Relaxed structures from a DFT study of Rh on Si's site at the 90° Shockley partial in Si (Fd-3m)

They can include metastable forms and reference structures, such as a clean host or a free molecule. Learned potentials proposed many of the starting structures, and made any amorphous part.

The defect in the dipole's cell (RhSi575, charge -1), relaxed in r2SCAN:
576
Lattice="18.8602 -18.9094 0.0129 21.0645 18.9094 -0.0214 0 0 15.3992" pbc="T T T"
Si 19.639 -16.149 0.028
Si 21.828 -15.345 0.024
Si 15.064 -13.007 0.02
Si 21.742 -12.986 0.016
Si 17.286 -12.208 0.021
Si 23.927 -12.152 0.011
Si 10.55 -9.876 0.019
Si 17.26 -9.841 0.014
Si 23.91 -9.807 0.005
Si 19.486 -9.054 0.011
Si 19.521 -6.692 0.008
Si 8.259 -5.887 0.013
Si 15.07 -5.898 0.005
Si 21.75 -5.901 0.003
Si 28.369 -5.871 0.008
Si 34.777 -3.607 0.017
Si 8.184 -3.513 0.002
Si 15.169 -3.53 0.002
Si 21.86 -3.541 0
Si 28.468 -3.507 -0.003
Si 3.677 -2.759 0.027
Si 17.444 -2.756 0
Si 17.743 -0.406 0.008
Si 36.63 -0.416 0.014
Si 34.364 0.333 0.035
Si 1.08 0.396 0.045
Si 20.264 2.747 0.001
Si 33.995 2.691 0.029
Si 7.34 2.792 0.004
Si 13.745 2.897 0.014
Si 29.348 3.401 0.034
Si 22.515 3.539 -0.001
Si 36.207 3.536 0.013
Si 15.954 3.61 0.003
Si 29.369 5.803 0.019
Si 16.014 5.947 0.006
Si 22.62 5.899 0
Si 31.611 6.631 0.006
Si 18.226 6.713 0.001
Si 24.866 6.67 0.003
Si 24.894 9.039 0.003
Si 18.245 9.06 0.007
Si 13.843 9.845 0.021
Si 27.13 9.82 0.015
Si 20.454 9.851 0
Si 20.417 12.207 0.003
Si 27.103 12.197 0.005
Si 16.003 12.964 0.005
Si 22.628 12.993 0.001
Si 22.532 15.353 0.003
Si 18.082 16.137 0.011
Si 30.626 -2.529 0.116
Si 3.346 -0.399 0.09
Si 7.63 0.428 0.075
Si 13.809 12.181 0.056
Si 13.349 0.615 0.261
Rh 31.401 -0.378 0.579
Si 11.135 0.619 1.255
Si 11.719 -3.426 1.806
Si 23.337 0.383 1.846
Si 10.579 2.87 1.759
Si 18.422 -12.99 1.942
Si 25.027 -12.955 1.922
Si 13.9 -12.256 1.945
Si 20.629 -12.198 1.938
Si 13.895 -9.864 1.933
Si 20.599 -9.842 1.932
Si 27.191 -9.808 1.9
Si 16.134 -9.062 1.941
Si 29.406 -9.074 1.918
Si 9.432 -9.049 1.945
Si 22.807 -9.041 1.93
Si 29.406 -6.751 1.918
Si 16.169 -6.686 1.94
Si 22.839 -6.692 1.925
Si 9.435 -6.643 1.932
Si 18.416 -5.906 1.934
Si 25.055 -5.91 1.915
Si 11.686 -5.827 1.871
Si 25.152 -3.563 1.913
Si 18.522 -3.542 1.935
Si 20.775 -2.751 1.922
Si 27.37 -2.801 1.926
Si 14.057 -2.701 1.906
Si 33.291 -0.586 1.943
Si 27.724 -0.469 1.857
Si 21.059 -0.4 1.903
Si 37.693 0.398 1.931
Si 23.63 2.734 1.909
Si 4.076 2.762 1.939
Si 16.967 2.758 1.932
Si 32.744 3.384 1.942
Si 19.195 3.547 1.927
Si 25.927 3.475 1.903
Si 6.227 3.611 1.907
Si 12.712 3.735 1.919
Si 32.728 5.795 1.931
Si 19.297 5.902 1.926
Si 25.994 5.854 1.914
Si 12.734 6.042 1.927
Si 14.948 6.749 1.931
Si 21.523 6.696 1.923
Si 8.343 6.777 1.859
Si 28.27 9.015 1.937
Si 14.948 9.079 1.94
Si 21.554 9.056 1.927
Si 23.781 9.843 1.925
Si 17.15 9.854 1.93
Si 17.11 12.197 1.933
Si 23.754 12.208 1.928
Si 19.304 12.991 1.93
Si 25.978 13.005 1.929
Si 19.203 15.342 1.929
Si 21.39 16.143 1.925
Si 21.07 18.502 1.934
Si 16.317 -16.149 1.951
Si 18.519 -15.348 1.952
Si 31.575 -5.927 1.992
Si 31.54 -3.573 2.02
Si 4.832 -3.537 1.954
Si 33.748 -2.869 1.988
Si 7.056 -2.707 1.96
Si 14.529 -0.372 2.006
Si 4.477 0.414 2.009
Si 16.747 0.403 1.954
Si 30.442 2.551 1.974
Si 28.258 6.612 1.953
Si 6.791 -0.34 2.111
Si 29.999 0.172 2.278
Si 11.233 -0.341 3.463
Si 26.572 0.346 3.728
Si 9.468 3.688 3.694
Si 26.091 -9.065 3.834
Si 12.776 -9.035 3.849
Si 26.099 -6.738 3.842
Si 12.792 -6.635 3.826
Si 28.313 -6.032 3.845
Si 21.751 -5.902 3.848
Si 28.34 -3.725 3.847
Si 21.859 -3.546 3.841
Si 24.088 -2.759 3.831
Si 10.658 -2.649 3.754
Si 24.336 -0.408 3.796
Si 36.63 -0.411 3.849
Si 34.36 0.356 3.8
Si 20.275 2.748 3.847
Si 13.685 2.785 3.824
Si 22.528 3.537 3.833
Si 22.63 5.901 3.841
Si 9.451 6.014 3.761
Si 18.208 6.691 3.849
Si 24.879 6.676 3.835
Si 11.642 6.783 3.846
Si 18.235 9.041 3.85
Si 11.637 9.105 3.849
Si 24.911 9.053 3.843
Si 27.146 12.247 3.848
Si 22.516 15.342 3.85
Si 19.644 -16.147 3.877
Si 21.83 -15.343 3.875
Si 15.072 -13.007 3.866
Si 21.734 -12.992 3.864
Si 17.293 -12.21 3.867
Si 23.926 -12.192 3.857
Si 10.547 -9.879 3.866
Si 17.267 -9.846 3.861
Si 23.893 -9.849 3.852
Si 19.491 -9.057 3.857
Si 19.526 -6.697 3.853
Si 15.054 -5.871 3.863
Si 8.322 -5.807 3.866
Si 34.823 -3.626 3.905
Si 15.128 -3.493 3.867
Si 8.309 -3.391 3.857
Si 3.653 -2.767 3.87
Si 17.422 -2.742 3.861
Si 3.329 -0.406 3.877
Si 17.724 -0.391 3.914
Si 1.094 0.402 3.859
Si 13.43 0.427 3.898
Si 19.997 0.396 3.858
Si 27.01 2.675 3.854
Si 34.002 2.709 3.853
Si 7.295 2.895 3.858
Si 29.36 3.357 3.931
Si 36.219 3.538 3.851
Si 15.901 3.558 3.852
Si 29.371 5.777 3.895
Si 15.991 5.911 3.853
Si 31.611 6.626 3.858
Si 13.849 9.848 3.863
Si 20.444 9.839 3.852
Si 27.152 9.852 3.851
Si 13.827 12.178 3.88
Si 20.41 12.195 3.853
Si 16.023 12.95 3.877
Si 22.618 12.985 3.851
Si 18.111 16.143 3.861
Si 30.472 -2.856 4.011
Si 7.702 0.604 4.127
Si 29.922 -0.61 4.551
Si 9.906 0.609 5.126
Si 27.705 -0.614 5.517
Si 10.445 2.854 5.627
Si 11.709 -3.435 5.74
Si 23.313 0.399 5.737
Si 8.357 6.751 5.712
Si 16.306 -16.154 5.804
Si 18.511 -15.355 5.804
Si 18.416 -12.997 5.796
Si 25.023 -12.944 5.796
Si 13.942 -12.208 5.79
Si 20.624 -12.206 5.792
Si 20.59 -9.851 5.786
Si 13.916 -9.833 5.774
Si 27.196 -9.825 5.755
Si 9.429 -9.053 5.79
Si 22.797 -9.058 5.777
Si 29.401 -9.06 5.788
Si 16.151 -9.048 5.783
Si 9.433 -6.65 5.788
Si 16.182 -6.681 5.777
Si 22.82 -6.712 5.776
Si 29.401 -6.738 5.792
Si 31.606 -5.995 5.834
Si 18.427 -5.904 5.777
Si 25.03 -5.941 5.767
Si 11.68 -5.834 5.765
Si 4.817 -3.554 5.786
Si 25.094 -3.606 5.766
Si 18.535 -3.545 5.773
Si 27.303 -2.895 5.752
Si 20.786 -2.751 5.767
Si 33.713 -2.797 5.802
Si 7.026 -2.71 5.774
Si 14.018 -2.695 5.816
Si 21.071 -0.401 5.771
Si 33.454 -0.43 5.778
Si 4.314 0.406 5.831
Si 16.59 0.41 5.838
Si 37.736 0.4 5.76
Si 23.609 2.749 5.764
Si 4.078 2.771 5.788
Si 16.954 2.754 5.779
Si 19.19 3.54 5.768
Si 25.887 3.516 5.755
Si 32.864 3.506 5.799
Si 6.235 3.63 5.803
Si 12.658 3.589 5.751
Si 12.702 5.935 5.756
Si 19.295 5.899 5.772
Si 25.977 5.883 5.767
Si 32.786 5.878 5.782
Si 28.237 6.642 5.787
Si 14.913 6.707 5.775
Si 21.524 6.687 5.767
Si 14.931 9.049 5.785
Si 21.554 9.048 5.773
Si 28.261 9.033 5.778
Si 17.145 9.813 5.781
Si 23.781 9.831 5.77
Si 17.122 12.152 5.785
Si 23.749 12.197 5.772
Si 19.306 12.985 5.781
Si 25.971 12.99 5.772
Si 19.219 15.342 5.783
Si 21.407 16.144 5.782
Si 21.126 18.51 5.778
Si 31.582 -3.674 5.879
Si 6.524 -0.374 5.886
Si 14.266 -0.332 5.943
Si 30.646 2.663 5.876
Si 31.261 0.362 6.177
Si 9.812 -0.372 7.312
Si 26.745 0.33 7.503
Si 10.407 -2.682 7.598
Si 24.435 -0.409 7.618
Si 9.464 3.676 7.587
Si 9.442 5.999 7.639
Si 19.643 -16.15 7.731
Si 21.83 -15.348 7.727
Si 15.071 -12.999 7.722
Si 21.739 -12.99 7.717
Si 17.292 -12.204 7.722
Si 23.924 -12.16 7.712
Si 10.548 -9.869 7.719
Si 17.262 -9.838 7.714
Si 23.9 -9.819 7.705
Si 12.784 -9.055 7.7
Si 19.488 -9.052 7.711
Si 26.107 -9.036 7.68
Si 12.814 -6.669 7.676
Si 19.519 -6.691 7.708
Si 26.129 -6.697 7.692
Si 8.258 -5.886 7.712
Si 15.07 -5.896 7.704
Si 21.747 -5.901 7.701
Si 28.342 -5.93 7.712
Si 28.386 -3.585 7.714
Si 34.809 -3.634 7.703
Si 8.183 -3.512 7.702
Si 15.169 -3.529 7.701
Si 21.852 -3.542 7.698
Si 3.68 -2.761 7.729
Si 17.444 -2.755 7.698
Si 24.086 -2.753 7.685
Si 17.742 -0.404 7.703
Si 36.729 -0.412 7.7
Si 19.982 0.398 7.678
Si 34.517 0.364 7.678
Si 20.262 2.748 7.696
Si 27.021 2.689 7.65
Si 34.017 2.701 7.732
Si 7.339 2.79 7.704
Si 13.744 2.898 7.713
Si 29.332 3.429 7.722
Si 22.514 3.541 7.69
Si 36.226 3.545 7.719
Si 15.953 3.613 7.702
Si 29.36 5.824 7.709
Si 22.619 5.9 7.696
Si 16.012 5.95 7.704
Si 31.609 6.639 7.703
Si 11.646 6.742 7.678
Si 18.227 6.709 7.702
Si 24.865 6.673 7.695
Si 24.893 9.04 7.699
Si 11.644 9.064 7.684
Si 18.247 9.054 7.708
Si 13.85 9.825 7.718
Si 20.456 9.847 7.701
Si 27.13 9.819 7.707
Si 13.828 12.155 7.748
Si 20.421 12.203 7.705
Si 27.103 12.197 7.701
Si 16.022 12.94 7.699
Si 22.631 12.991 7.702
Si 22.537 15.35 7.706
Si 18.106 16.132 7.706
Si 30.602 -2.858 7.837
Si 3.356 -0.4 7.798
Si 1.096 0.397 7.761
Si 7.626 0.427 7.777
Si 13.35 0.615 7.96
Si 31.15 -0.618 8.346
Si 11.136 0.618 8.954
Si 33.325 -0.61 9.428
Si 11.72 -3.425 9.506
Si 27.576 -0.427 9.535
Si 23.307 0.39 9.545
Si 10.579 2.87 9.459
Si 18.421 -12.991 9.645
Si 25.024 -12.96 9.623
Si 13.893 -12.26 9.644
Si 20.628 -12.199 9.64
Si 13.892 -9.867 9.633
Si 20.597 -9.843 9.633
Si 27.186 -9.819 9.602
Si 16.131 -9.065 9.641
Si 29.404 -9.096 9.62
Si 9.43 -9.046 9.645
Si 22.805 -9.042 9.631
Si 29.399 -6.777 9.623
Si 16.166 -6.688 9.641
Si 22.834 -6.692 9.626
Si 9.435 -6.64 9.633
Si 18.413 -5.908 9.634
Si 25.049 -5.909 9.616
Si 11.687 -5.825 9.571
Si 25.138 -3.557 9.613
Si 18.518 -3.543 9.635
Si 33.746 -2.902 9.645
Si 20.769 -2.752 9.621
Si 27.353 -2.787 9.637
Si 14.058 -2.7 9.606
Si 21.04 -0.399 9.602
Si 23.617 2.739 9.606
Si 4.075 2.759 9.642
Si 16.968 2.76 9.631
Si 32.727 3.376 9.641
Si 19.197 3.546 9.627
Si 25.909 3.49 9.597
Si 6.226 3.607 9.608
Si 12.713 3.734 9.619
Si 32.717 5.793 9.627
Si 19.298 5.901 9.628
Si 25.986 5.865 9.611
Si 12.735 6.041 9.628
Si 28.248 6.627 9.649
Si 14.949 6.747 9.633
Si 21.524 6.694 9.624
Si 8.342 6.768 9.56
Si 28.265 9.025 9.633
Si 14.95 9.076 9.647
Si 21.555 9.055 9.628
Si 17.153 9.849 9.633
Si 23.782 9.84 9.626
Si 17.115 12.191 9.638
Si 23.754 12.206 9.63
Si 19.307 12.988 9.632
Si 25.979 13.002 9.63
Si 19.207 15.339 9.633
Si 21.394 16.141 9.629
Si 21.076 18.5 9.649
Si 16.32 -16.151 9.659
Si 18.521 -15.349 9.656
Si 31.594 -6.021 9.709
Si 4.833 -3.539 9.658
Si 7.056 -2.708 9.662
Si 14.533 -0.371 9.706
Si 4.478 0.412 9.719
Si 16.752 0.404 9.654
Si 37.702 0.397 9.653
Si 30.371 2.648 9.709
Si 31.575 -3.703 9.764
Si 6.792 -0.341 9.816
Si 29.767 0.345 9.927
Si 11.235 -0.341 11.163
Si 26.496 0.373 11.438
Si 9.469 3.686 11.395
Si 26.087 -9.07 11.534
Si 12.774 -9.037 11.55
Si 26.09 -6.744 11.541
Si 12.792 -6.635 11.526
Si 28.303 -6.043 11.542
Si 28.325 -3.738 11.543
Si 21.85 -3.549 11.542
Si 24.076 -2.758 11.535
Si 10.659 -2.649 11.455
Si 24.285 -0.402 11.503
Si 36.543 -0.419 11.521
Si 34.223 0.32 11.461
Si 20.275 2.747 11.55
Si 33.971 2.688 11.547
Si 13.687 2.786 11.525
Si 22.527 3.536 11.538
Si 36.197 3.521 11.549
Si 22.63 5.9 11.544
Si 9.451 6.012 11.463
Si 24.879 6.676 11.541
Si 11.643 6.779 11.549
Si 24.911 9.053 11.546
Si 19.642 -16.15 11.582
Si 21.829 -15.345 11.577
Si 15.058 -13.021 11.566
Si 21.732 -12.994 11.565
Si 17.282 -12.219 11.567
Si 23.924 -12.195 11.557
Si 10.546 -9.879 11.566
Si 17.261 -9.853 11.561
Si 23.889 -9.852 11.552
Si 19.486 -9.062 11.558
Si 19.522 -6.702 11.554
Si 15.053 -5.871 11.563
Si 21.746 -5.905 11.55
Si 8.322 -5.808 11.567
Si 34.806 -3.61 11.601
Si 15.128 -3.493 11.568
Si 8.311 -3.391 11.558
Si 3.651 -2.77 11.574
Si 17.422 -2.742 11.562
Si 3.324 -0.409 11.587
Si 17.726 -0.391 11.617
Si 1.085 0.398 11.577
Si 13.433 0.427 11.598
Si 20 0.395 11.567
Si 26.976 2.698 11.555
Si 7.297 2.893 11.559
Si 15.904 3.558 11.553
Si 29.349 5.815 11.603
Si 15.992 5.911 11.557
Si 31.603 6.624 11.559
Si 18.209 6.692 11.552
Si 18.234 9.043 11.556
Si 11.638 9.1 11.555
Si 13.852 9.834 11.58
Si 20.444 9.839 11.554
Si 27.152 9.852 11.555
Si 13.831 12.16 11.618
Si 20.408 12.196 11.558
Si 27.146 12.246 11.55
Si 16.015 12.96 11.571
Si 22.617 12.983 11.554
Si 22.513 15.341 11.555
Si 18.098 16.146 11.556
Si 30.465 -2.894 11.686
Si 29.309 3.42 11.658
Si 7.706 0.603 11.829
Si 29.862 -0.644 12.07
Si 9.91 0.609 12.826
Si 27.69 -0.62 13.161
Si 10.447 2.854 13.328
Si 11.71 -3.436 13.44
Si 8.357 6.754 13.412
Si 16.288 -16.162 13.502
Si 18.498 -15.363 13.502
Si 18.409 -13.003 13.495
Si 25.024 -12.942 13.496
Si 13.926 -12.224 13.489
Si 20.618 -12.21 13.491
Si 20.587 -9.854 13.486
Si 13.909 -9.844 13.473
Si 27.196 -9.822 13.455
Si 9.43 -9.055 13.493
Si 16.145 -9.055 13.483
Si 22.795 -9.059 13.477
Si 29.399 -9.054 13.489
Si 9.434 -6.652 13.488
Si 16.179 -6.686 13.477
Si 22.82 -6.713 13.476
Si 29.397 -6.731 13.494
Si 31.587 -5.957 13.547
Si 18.424 -5.907 13.478
Si 25.029 -5.939 13.467
Si 11.68 -5.834 13.465
Si 4.817 -3.555 13.487
Si 25.094 -3.605 13.463
Si 18.534 -3.547 13.474
Si 27.303 -2.895 13.45
Si 20.785 -2.752 13.472
Si 33.678 -2.798 13.495
Si 7.026 -2.711 13.475
Si 14.018 -2.695 13.516
Si 33.313 -0.453 13.487
Si 21.075 -0.403 13.485
Si 4.318 0.407 13.532
Si 16.591 0.409 13.541
Si 23.319 0.397 13.468
Si 37.646 0.383 13.46
Si 23.606 2.748 13.473
Si 4.079 2.772 13.489
Si 16.956 2.752 13.481
Si 19.192 3.539 13.472
Si 25.882 3.514 13.475
Si 32.822 3.468 13.496
Si 6.236 3.631 13.503
Si 12.66 3.589 13.452
Si 32.768 5.85 13.481
Si 12.703 5.934 13.459
Si 19.296 5.899 13.475
Si 25.977 5.882 13.476
Si 14.915 6.705 13.482
Si 21.525 6.687 13.471
Si 28.234 6.65 13.508
Si 14.932 9.046 13.499
Si 21.555 9.048 13.475
Si 28.259 9.038 13.487
Si 17.14 9.827 13.482
Si 23.781 9.83 13.473
Si 17.108 12.171 13.49
Si 23.749 12.196 13.473
Si 19.297 12.992 13.482
Si 25.971 12.989 13.474
Si 19.202 15.35 13.486
Si 21.392 16.146 13.482
Si 21.071 18.507 13.476
Si 31.532 -3.626 13.62
Si 6.527 -0.375 13.587
Si 14.267 -0.333 13.644
Si 30.588 2.625 13.557
Si 31.062 0.272 13.773
Si 9.814 -0.373 15.011
Si 26.833 0.304 15.223
Si 10.407 -2.682 15.297
Si 24.491 -0.414 15.329
Si 9.465 3.679 15.287
Si 9.442 6.003 15.339
Si 12.784 -9.058 15.4
Si 26.118 -9.013 15.379
Si 12.814 -6.671 15.376
Si 26.154 -6.666 15.389
Si 24.097 -2.753 15.389
Si 19.984 0.397 15.387
Si 27.04 2.67 15.357
Si 11.645 6.748 15.379
Si 11.642 9.071 15.385
